CsAsBr4 (Cmmm)

CsAsBr4 was derived from CsScI4 (Cmmm; itself a randomly generated crystal) by replacing Sc by As, then replacing I by Br.

VASP relaxed the cell in r2SCAN, with PBE PAW potentials (As, Br, Cs_sv), a 450 eV cutoff, Gaussian smearing of 0.02 eV. That geometry also served for the hybrid HSE06@PBE (GPAW). A copy was also relaxed with PBEsol (VASP).

Computing times, on virtual CPUs of a shared Intel Xeon server
Method | k-points | One run
r2SCAN (VASP) | 3×3×6 | not given
r2SCAN (GPAW) | 3×3×6 | 96 s on 2 CPUs
PBEsol (VASP) | 3×3×6 | not given
SCAN (GPAW) | 3×3×6 | 62 s on 4 CPUs
HSE06@PBE (GPAW) | 2×2×4 | 42 s on 2 CPUs
One run is the wall time to compute the 6-atom cell from scratch, at fixed geometry with those k-points, plus any analysis of its bands, orbitals and charges, which differs between methods.

A machine-learned potential finds that this structure, once disturbed, distorts and gains at least 89 meV per atom. The formation energy's elemental references include the Br2 molecule.

The crystal is orthorhombic (Cmmm). Its primitive cell in JSON:
{"lattice_angstrom": [[5.4376, -5.4917, 0.0], [5.4376, 5.4917, 0.0], [0.0, 0.0, 4.0908]], "species": ["As", "Br", "Br", "Br", "Br", "Cs"], "fractional": [[0.5, 0.5, 0.0], [0.2615, 0.2615, 0.0], [0.6644, 0.3356, 0.5], [0.3356, 0.6644, 0.5], [0.7385, 0.7385, 0.0], [0.0, 0.0, 0.5]]}

As has 6 Br at 2.59 to 2.73 Å.

At 0 K, PBEsol finds it unstable, with imaginary vibration at the zone centre (down to 79i cm⁻¹).

Band gap (eV): r2SCAN gives 1.90, HSE06@PBE gives 2.51, PBEsol gives 1.64
Formation energy (eV/atom): r2SCAN gives −1.012, PBEsol gives −0.952
Volume per atom (Å³): r2SCAN gives 40.72, PBEsol gives 39.52
Long-wavelength refractive index: PBEsol gives 2.01
Highest TO phonon at Γ (cm⁻¹): PBEsol gives 202

In r2SCAN the gap is nearly direct; the valence edge is mainly Br p; the conduction edge is mainly As p and Br p.